Relaxed structures from a DFT study of these cases:
- Ru in place of one Ta atom 1.3 Å below the Al-terminated Al3Ta(110) surface
- Ru in place of one Ta atom 4.0 Å below the Al-terminated Al3Ta(110) surface

They can include metastable forms, forms that only their symmetry keeps from distorting, and reference structures, such as a clean host or a free molecule. Many lattices were held, and may come from another functional. Learned potentials proposed many of the starting structures, and made any amorphous part.

A slab (42 Al, 1 Ru and 11 Ta atoms), relaxed in rev-vdW-DF2 with the first 18 atoms held:
54
Lattice="8.5481 0 0 -4.2741 8.1571 0 0 0 24.4" pbc="T T F"
Al 2.137 1.359 5.5
Al 6.411 1.359 5.5
Al -2.137 4.079 5.5
Al 2.137 4.079 5.5
Al -2.137 6.798 5.5
Al 2.137 6.798 5.5
Ta 0 0 6.859
Al 4.274 0 6.859
Al 0 2.719 6.859
Ta 4.274 2.719 6.859
Ta 0 5.438 6.859
Al 4.274 5.438 6.859
Al 2.137 1.359 8.219
Al 6.411 1.359 8.219
Al -2.137 4.079 8.219
Al 2.137 4.079 8.219
Al -2.137 6.798 8.219
Al 2.137 6.798 8.219
Ta 4.274 0 9.603
Ta 0 2.719 9.603
Al 4.274 2.722 9.585
Al 0 5.438 9.596
Ta 4.274 5.438 9.604
Al 4.274 8.155 9.584
Al 2.137 1.359 10.936
Al 6.411 1.36 10.936
Al 2.145 4.079 10.951
Al 6.403 4.079 10.951
Al -2.145 6.797 10.951
Al 2.145 6.797 10.951
Ta 0 0.003 12.294
Al 4.274 -0.001 12.305
Al 0 2.72 12.306
Ta 4.274 2.716 12.294
Ta 0 5.438 12.328
Al 4.274 5.438 12.332
Al 2.137 1.36 13.637
Al 6.411 1.36 13.637
Al 2.147 4.077 13.659
Al 6.402 4.077 13.658
Al -2.146 6.8 13.658
Al 2.147 6.8 13.659
Ru 4.275 5.438 14.809
Ta 4.274 0.003 14.978
Ta 0 2.716 14.978
Al 4.274 2.773 15.207
Al 0 5.438 15.231
Al 4.274 8.103 15.206
Al 2.137 1.359 16.271
Al 6.411 1.359 16.271
Al -2.124 4.116 16.349
Al 2.125 4.116 16.349
Al -2.124 6.759 16.349
Al 2.125 6.759 16.349

A slab (42 Al, 1 Ru and 11 Ta atoms), relaxed in rev-vdW-DF2 with the first 18 atoms held:
54
Lattice="8.5481 0 0 -4.2741 8.1571 0 0 0 24.4" pbc="T T F"
Al 2.137 1.359 5.5
Al 6.411 1.359 5.5
Al -2.137 4.079 5.5
Al 2.137 4.079 5.5
Al -2.137 6.798 5.5
Al 2.137 6.798 5.5
Ta 0 0 6.859
Al 4.274 0 6.859
Al 0 2.719 6.859
Ta 4.274 2.719 6.859
Ta 0 5.438 6.859
Al 4.274 5.438 6.859
Al 2.137 1.359 8.219
Al 6.411 1.359 8.219
Al -2.137 4.079 8.219
Al 2.137 4.079 8.219
Al -2.137 6.798 8.219
Al 2.137 6.798 8.219
Al 0 0.001 9.607
Ta 4.274 0 9.624
Ta 0 2.723 9.608
Al 4.274 2.726 9.589
Al 0 5.432 9.589
Ta 4.274 5.436 9.609
Al 2.128 1.364 10.927
Al 6.42 1.364 10.926
Al -2.137 4.079 10.949
Al 2.138 4.079 10.949
Al -2.147 6.794 10.926
Al 2.147 6.794 10.926
Ru 0 0.001 12.158
Al 4.274 0 12.296
Al 0 2.65 12.345
Ta 4.274 2.703 12.306
Ta 0 5.452 12.306
Al 4.274 5.506 12.344
Al 2.109 1.355 13.638
Al 6.44 1.355 13.638
Al 2.137 4.076 13.643
Al 6.411 4.076 13.642
Al -2.168 6.799 13.636
Al 2.167 6.798 13.637
Ta 0 8.156 14.955
Ta 0 2.755 15.052
Ta 4.274 5.396 15.055
Al 4.274 2.699 15.226
Al -0.001 5.456 15.227
Al 4.274 8.154 15.18
Al 2.126 1.341 16.278
Al 6.422 1.341 16.278
Al 2.137 4.077 16.283
Al 6.411 4.077 16.283
Al -2.148 6.813 16.277
Al 2.147 6.813 16.276
